Relaxed surfaces of Hf4BN2 (Cmcm)

Miller indices refer to the conventional cell with roughly a = 3.3 Å, b = 10.6 Å, c = 11.1 Å. A slab's termination, or an adsorbate's site, needn't be the most stable one. Unless it was free, the lattice is the bulk crystal's, which may come from another functional.

A (133) slab (12 B, 48 Hf and 24 N atoms), relaxed in r2SCAN with the first 31 atoms held:
84
Lattice="7.2129 0 0 -0.5163 13.1466 0 0 0 26.8951" pbc="T T F"
Hf 1.548 7.343 11.349
B 6.379 7.332 11.366
Hf 2.232 10.522 11.514
Hf 3.432 0.554 11.679
B 5.815 0.565 11.662
N 0.072 10.983 12.087
Hf 0.647 1.978 12.187
N 2.82 2.583 12.325
Hf 4.981 3.292 12.518
Hf 4.334 8.379 12.45
Hf 5.112 11.353 12.586
N -0.072 4.002 12.711
Hf 2.101 4.607 12.849
N 2.16 8.748 12.949
B 4.147 6.02 13.374
Hf 6.529 6.031 13.357
Hf 0 9.209 13.522
Hf 0.684 12.388 13.686
B 3.066 12.399 13.669
N 5.052 9.671 14.094
Hf 5.628 0.665 14.194
N 0.588 1.27 14.332
Hf 2.748 1.98 14.525
Hf 2.101 7.066 14.457
Hf 2.879 10.04 14.593
N 4.909 2.69 14.718
Hf 7.082 3.295 14.856
N -0.072 7.436 14.956
B 1.915 4.707 15.381
Hf 4.297 4.718 15.364
Hf 4.981 7.897 15.529
Hf 0.754 3.279 7.733
Hf 7.09 0.142 7.754
B 2.94 3.735 7.85
N 5.085 0.375 8.243
N 0.029 5.275 8.211
Hf 5.064 4.612 8.285
Hf 2.962 0.775 8.429
Hf 1.462 10.898 8.477
Hf 2.212 5.84 8.626
N 4.399 6.601 8.676
Hf 6.543 7.197 8.917
N 6.627 11.5 8.919
Hf 3.752 8.61 9.373
B 1.394 8.735 9.384
B 0.827 1.732 9.488
Hf 4.462 11.801 9.497
Hf 5.638 1.894 9.697
N 2.299 12.27 9.989
Hf 2.824 3.233 10.154
N 5.017 3.919 10.327
Hf 6.562 9.715 10.407
Hf -0.026 4.649 10.547
Hf 0.19 12.673 10.611
N 2.163 5.296 10.707
Hf 4.328 5.91 10.904
N 4.376 10.031 10.934
Hf 5.655 11.07 15.693
B 0.824 11.187 15.738
N 2.838 8.373 16.138
Hf 2.875 12.514 16.147
N 5.055 13.121 16.332
Hf 0.533 0.679 16.5
Hf -0.091 5.74 16.454
Hf 0.653 8.773 16.58
N 2.685 1.378 16.728
Hf 4.864 2.001 16.86
N 5.015 6.127 17.108
B 6.878 3.192 17.29
Hf 2.039 3.434 17.424
B 5.822 9.692 17.636
Hf 2.671 6.654 17.688
Hf 3.475 9.815 17.677
N 0.542 7.051 17.966
Hf 0.684 11.252 18.139
N 2.821 11.831 18.381
Hf 5.003 12.593 18.421
Hf 4.795 4.423 18.519
Hf 5.833 7.569 18.54
N 2.862 4.854 18.658
N 0.492 0.033 18.808
Hf 2.696 0.686 18.775
B 4.837 1.564 19.219
Hf 7.019 1.998 19.262

A (001) slab (2 B, 8 Hf and 4 N atoms), relaxed in r2SCAN with the first 6 atoms held:
14
Lattice="3.2762 0 0 1.6381 5.2797 0 0 0 24.5341" pbc="T T F"
Hf 1.638 2.409 10.063
B 3.276 1.139 11.532
Hf 3.276 4.689 11.532
Hf 1.638 2.409 13.002
N 3.276 3.853 13.584
Hf 0 0 14.283
Hf 3.276 2.823 7.556
N 1.638 1.439 8.006
Hf 3.276 0.026 8.756
N 3.276 3.831 9.44
N 1.638 1.434 14.977
Hf 3.276 2.922 15.596
B 1.638 4.357 16.501
Hf 1.638 0.572 16.931

A (132) slab (10 B, 40 Hf and 20 N atoms), relaxed in r2SCAN:
70
Lattice="7.2129 0 0 -2.7485 12.0032 0 0 0 25.6284" pbc="T T F"
Hf 1.885 7.978 7.616
N -0.079 8.641 8.031
Hf 1.24 0.411 8.124
B 3.458 0.821 8.153
N 0.553 2.438 8.247
Hf 5.581 1.792 8.422
Hf 4.91 8.926 8.36
N 4.916 3.823 8.488
Hf 2.748 3.042 8.567
Hf -0.153 4.44 8.643
Hf 4.237 5.915 8.805
N 2.685 9.496 8.826
B 1.887 6.1 8.909
Hf 0.573 10.192 9.238
Hf -0.16 7.15 9.714
N 4.856 7.602 10.099
Hf 3.418 11.281 10.094
B -1.42 11.499 10.257
Hf 3.367 0.803 10.517
N 5.576 1.421 10.555
Hf 0.515 2.145 10.641
Hf 2.689 8.11 10.608
N 2.692 2.879 10.722
Hf 4.868 3.508 10.811
B -0.309 4.971 11.03
Hf 2.075 5.003 11.005
N 0.535 8.751 11.048
Hf -1.632 9.175 11.503
Hf 4.868 6.216 11.9
B 3.55 10.37 12.332
N 2.679 6.647 12.351
Hf 1.175 10.371 12.412
Hf -1.608 11.868 12.681
N 3.333 0.479 12.75
Hf 5.497 1.21 12.814
Hf 0.516 7.212 12.814
N 0.448 1.942 12.878
Hf 2.641 2.556 12.947
Hf -0.142 4.053 13.217
B 4.696 4.054 13.296
N -1.646 7.777 13.277
Hf 3.378 8.208 13.728
Hf 2.665 5.249 14.125
N 0.498 5.673 14.581
Hf -1.043 9.421 14.623
B 1.342 9.452 14.599
Hf 3.378 10.916 14.818
N -1.659 11.545 14.907
Hf 3.267 0.276 14.987
Hf 5.557 6.314 15.021
N 5.418 1 15.073
Hf 0.414 1.618 15.111
B 2.453 2.925 15.372
Hf 4.827 3.143 15.534
N 3.389 6.822 15.53
Hf 1.193 7.274 15.914
Hf 0.459 4.232 16.39
B -0.854 8.324 16.72
N 5.561 4.928 16.803
Hf 4.008 8.509 16.823
Hf 1.186 9.984 16.985
N 3.33 10.601 17.14
Hf -1.716 11.381 17.062
Hf 5.413 0.629 17.207
Hf 3.335 5.498 17.269
N 0.479 11.986 17.381
B 0.323 1.6 17.475
Hf 2.541 2.01 17.504
N 1.111 5.783 17.598
Hf -0.853 6.446 18.012

A (021) slab (12 B, 48 Hf and 24 N atoms), relaxed in r2SCAN:
84
Lattice="3.2762 0 0 0 24.4088 0 0 0 29.2802" pbc="T T F"
Hf 0 24.284 7.782
Hf 1.638 17.617 8.094
Hf 0 5.311 8.189
Hf 1.638 21.686 8.231
Hf 0 9.316 8.265
N 0 7.308 8.408
N 1.638 19.599 8.362
N 1.638 1.275 8.529
N 0 13.61 8.758
Hf 1.638 14.662 9.414
Hf 0 2.435 9.504
B 0 16.93 9.606
B 1.638 4.591 9.733
B 1.638 9.979 9.777
B 0 22.426 9.754
Hf 1.638 7.231 9.929
Hf 0 19.496 9.868
Hf 0 12.065 10.105
Hf 1.638 24.306 10.291
N 1.638 13.219 11.113
N 0 1.105 11.287
Hf 1.638 17.195 11.437
Hf 0 4.981 11.535
N 0 7.193 11.533
Hf 0 9.39 11.521
N 1.638 19.422 11.466
Hf 1.638 21.639 11.535
Hf 0 14.358 12.312
Hf 1.638 2.213 12.385
Hf 1.638 11.71 12.856
Hf 0 23.957 12.944
Hf 0 19.501 13.017
Hf 1.638 7.299 13.083
N 1.638 9.502 13.077
N 1.638 15.686 13.147
N 0 21.718 13.072
N 0 3.508 13.261
Hf 0 16.833 14.188
Hf 1.638 4.67 14.3
B 0 12.562 14.366
B 1.638 0.387 14.468
Hf 0 9.528 14.64
Hf 1.638 21.733 14.64
B 1.638 18.67 14.812
B 0 6.494 14.914
Hf 1.638 14.387 14.981
Hf 0 2.223 15.093
N 0 15.549 16.019
N 1.638 3.37 16.133
N 1.638 9.554 16.203
Hf 1.638 11.758 16.197
N 0 21.747 16.209
Hf 0 19.508 16.336
Hf 0 23.964 16.263
Hf 1.638 7.346 16.424
Hf 1.638 16.844 16.896
Hf 0 4.699 16.968
N 0 11.864 17.747
Hf 0 14.075 17.745
Hf 1.638 21.826 17.745
Hf 1.638 1.861 17.843
Hf 0 9.666 17.759
N 1.638 24.044 17.815
N 0 17.952 17.993
N 1.638 5.838 18.168
Hf 1.638 19.16 18.989
Hf 0 6.991 19.175
Hf 1.638 11.826 19.351
Hf 0 23.969 19.413
B 1.638 9.077 19.503
B 1.638 14.466 19.547
B 0 21.039 19.526
B 0 2.126 19.674
Hf 0 16.622 19.776
Hf 1.638 4.395 19.867
N 0 5.447 20.522
N 1.638 17.781 20.751
N 0 11.748 20.872
N 1.638 23.866 20.919
Hf 0 9.741 21.016
Hf 1.638 21.779 21.049
Hf 0 13.746 21.091
Hf 1.638 1.44 21.186
Hf 0 19.181 21.498

A (133) slab (12 B, 48 Hf and 24 N atoms), relaxed in r2SCAN with the first 33 atoms held:
84
Lattice="7.2129 0 0 -0.5163 13.1466 0 0 0 27.4678" pbc="T T F"
Hf -0.131 12.504 11.415
N 0.445 3.499 11.514
B 2.431 0.77 11.939
Hf 4.813 0.781 11.922
Hf 5.497 3.96 12.087
B 1.35 7.15 12.235
Hf 6.181 7.139 12.252
N 3.336 4.421 12.66
Hf 3.396 8.562 12.759
N 5.569 9.167 12.898
Hf 0.385 1.817 13.023
Hf 0.516 9.877 13.091
Hf 1.163 4.791 13.159
N 2.677 10.587 13.283
Hf 4.85 11.192 13.422
N 5.425 2.186 13.522
B -0.318 12.604 13.946
Hf 2.065 12.615 13.929
Hf 3.265 2.648 14.094
B 6.331 5.838 14.242
Hf 3.949 5.826 14.259
N 1.104 3.109 14.667
Hf 1.163 7.25 14.766
N 3.336 7.855 14.905
Hf 5.366 0.504 15.03
Hf 5.497 8.565 15.098
Hf 6.144 3.478 15.166
N 0.445 9.274 15.291
Hf 2.618 9.879 15.429
N 3.193 0.874 15.529
Hf -0.167 11.303 15.936
B 4.663 11.292 15.954
Hf 1.033 1.335 16.101
N 4.63 6.06 7.75
Hf 2.713 6.676 8.321
Hf 3.485 9.919 8.332
B 5.696 10.275 8.417
N 0.618 6.935 8.841
Hf 0.603 11.196 8.843
N 2.774 11.882 8.777
Hf 5.73 7.367 8.903
Hf 4.719 4.413 8.976
N 0.451 0.052 9.221
Hf 4.964 12.443 9.198
Hf 2.607 0.653 9.473
N 2.697 4.925 9.535
B 4.672 2.118 9.925
Hf 7.028 2.055 9.938
B 3.6 8.253 10.018
Hf 0.525 5.222 10.072
Hf 1.195 8.474 10.236
N 5.56 5.704 10.531
Hf 5.574 9.821 10.725
N 0.567 10.506 10.893
Hf 2.628 3.144 10.985
Hf 2.719 11.269 11.125
Hf 3.452 6.112 11.223
N 4.92 11.886 11.277
Hf 1.704 4.507 16.281
B 4.094 4.616 16.316
N 6.102 1.813 16.715
Hf 6.138 5.959 16.728
N 1.104 6.553 16.906
Hf 3.272 7.266 17.072
Hf 2.648 12.289 17.063
Hf 3.924 2.185 17.175
N 5.427 7.981 17.292
Hf 0.405 8.58 17.417
N 0.533 12.712 17.661
B 2.409 9.83 17.85
Hf 4.791 9.992 17.918
Hf 5.987 0.061 18.162
B 1.881 3.084 18.209
Hf 6.742 3.275 18.239
N 3.834 0.455 18.541
Hf 3.947 4.706 18.717
N 6.087 5.293 18.962
Hf 1.042 6.077 19.017
Hf 1.873 0.943 19.113
Hf 0.308 10.931 19.057
Hf 5.43 7.322 19.347
N 3.239 6.639 19.395
B 0.366 8.225 19.776
Hf 2.565 8.626 19.817

A (136) slab (14 B, 56 Hf and 28 N atoms), relaxed in r2SCAN:
98
Lattice="7.2129 0 0 -1.0326 18.1138 0 0 0 25.2671" pbc="T T F"
Hf 5.17 4.168 7.656
N 1.584 16.285 7.739
N -0.009 4.807 7.962
Hf 5.743 1.018 8.108
Hf -0.322 16.737 8.099
B 0.739 1.271 8.298
Hf 2.112 5.137 8.38
Hf 3.694 11.947 8.475
Hf 1.624 14.398 8.482
Hf 5.921 9.59 8.591
N 4.372 5.804 8.672
Hf 2.856 2.154 8.903
N -0.469 14.601 8.92
B 3.767 9.766 8.996
N 1.63 12.173 8.994
N 5.093 2.749 9.235
Hf 6.531 6.37 9.156
Hf 2.42 17.259 9.387
Hf 4.637 14.711 9.511
B 4.797 17.429 9.642
Hf 0.023 3.286 9.694
Hf -0.488 12.437 9.701
Hf 1.582 10.058 9.836
Hf 3.775 7.576 9.916
N 2.179 3.905 10.111
B 1.41 7.589 10.104
N 4.497 12.654 10.354
Hf 0.67 0.319 10.462
Hf 4.338 4.423 10.503
N 6.594 10.256 10.48
N 2.838 0.827 10.754
B 2.515 15.327 10.775
Hf 2.343 12.854 11.02
Hf 0.124 15.363 10.986
Hf 5.012 1.393 11.109
Hf 4.436 10.521 11.167
B 6.392 5.593 11.418
Hf 6.585 8.177 11.355
Hf 1.566 5.654 11.46
N -0.047 2.058 11.613
N 2.251 10.716 11.816
Hf 2.129 2.557 11.921
N 4.386 8.328 11.932
Hf 4.578 16.508 11.863
N -0.462 17.037 12.257
B 0.302 13.433 12.354
Hf 5.124 13.437 12.377
Hf 0.11 10.924 12.461
Hf 2.232 8.589 12.634
Hf 1.716 17.646 12.634
Hf 4.354 6.254 12.806
B 4.162 3.745 12.913
Hf 6.554 3.741 12.891
N 4.926 0.141 13.011
N 0.078 8.85 13.335
Hf 2.335 14.621 13.346
Hf 7.099 0.67 13.404
N 2.213 6.462 13.452
N 4.512 15.12 13.654
Hf 2.898 11.524 13.807
B 5.286 11.585 13.849
Hf 5.093 9.001 13.912
Hf 0.029 6.657 14.1
Hf 2.121 4.323 14.247
Hf -0.547 15.785 14.159
Hf 4.341 1.815 14.281
B 1.949 1.851 14.492
N 1.627 16.351 14.513
N 5.084 6.922 14.787
Hf 0.126 12.755 14.765
Hf 3.794 16.859 14.805
N -0.033 4.524 14.914
B 3.055 9.589 15.163
N 2.285 13.273 15.156
Hf 2.882 7.12 15.431
Hf 0.689 9.602 15.352
Hf 4.952 4.741 15.566
Hf 4.441 13.892 15.573
B 5.847 17.863 15.625
Hf 7.04 2.467 15.756
Hf 1.012 18.032 15.88
N -0.628 14.429 16.032
Hf 5.146 10.808 16.111
N 4.933 2.577 16.347
N 2.835 5.005 16.273
B 0.697 7.412 16.271
Hf 1.609 15.024 16.364
N 0.092 11.374 16.595
Hf 5.757 7.588 16.676
Hf 2.84 2.78 16.785
Hf 0.77 5.231 16.792
Hf 2.352 12.041 16.887
B 3.725 15.907 16.969
Hf 4.786 0.441 17.168
Hf 5.934 16.16 17.159
N 4.474 12.371 17.305
N 2.88 0.893 17.528
Hf -0.706 13.01 17.611

A (112) slab (8 B, 32 Hf and 16 N atoms), relaxed in r2SCAN:
56
Lattice="5.528 0 0 1.9417 12.6585 0 0 0 25.9232" pbc="T T F"
Hf 2.636 4.145 7.639
N 5.647 12.608 7.861
B 0.927 2.741 8.017
N 1.672 5.805 8.324
Hf 4.476 1.671 8.702
Hf 3.789 12.595 8.684
Hf 6.436 10.986 8.826
Hf 5.511 4.667 9.027
Hf 6.594 7.755 9.033
Hf 3.678 9.442 9.025
N 3.603 3.602 9.492
B 4.517 7.525 10.102
Hf 1.797 2.485 10.22
N 4.608 11.103 10.162
Hf 2.748 5.495 10.288
N 1.847 9.462 10.272
B 5.598 0.764 10.549
N 0.877 4.381 10.97
Hf 3.492 0.134 11.446
Hf 2.76 11.097 11.444
Hf 5.5 9.464 11.535
Hf 4.535 3.212 11.603
Hf 2.75 8.013 11.721
Hf 5.613 6.309 11.808
N 2.699 2.045 12.254
B 3.461 5.73 12.657
Hf 0.823 1.001 12.93
N 3.663 9.622 12.907
Hf 1.792 3.923 12.993
N 6.422 7.96 13.016
B 6.624 11.852 13.266
N 5.445 2.879 13.669
Hf 4.472 11.273 14.115
Hf 1.807 9.569 14.202
Hf 3.609 1.712 14.32
Hf 4.585 8.118 14.389
Hf 4.651 4.789 14.477
Hf 1.798 6.485 14.479
N 1.738 0.543 14.953
B 2.546 4.16 15.374
Hf 7.337 12.087 15.635
Hf 0.819 2.438 15.704
N 2.71 8.12 15.651
N 5.477 6.479 15.761
B 5.568 10.057 15.821
N 4.541 1.321 16.431
Hf 2.632 0.257 16.896
Hf 6.407 8.14 16.898
Hf 3.491 9.827 16.89
Hf 3.649 6.596 17.098
Hf 3.667 3.253 17.221
Hf 0.768 4.987 17.239
N 2.885 11.777 17.599
B 1.688 2.183 17.907
N 4.438 4.974 18.063
Hf 5.507 0.779 18.284
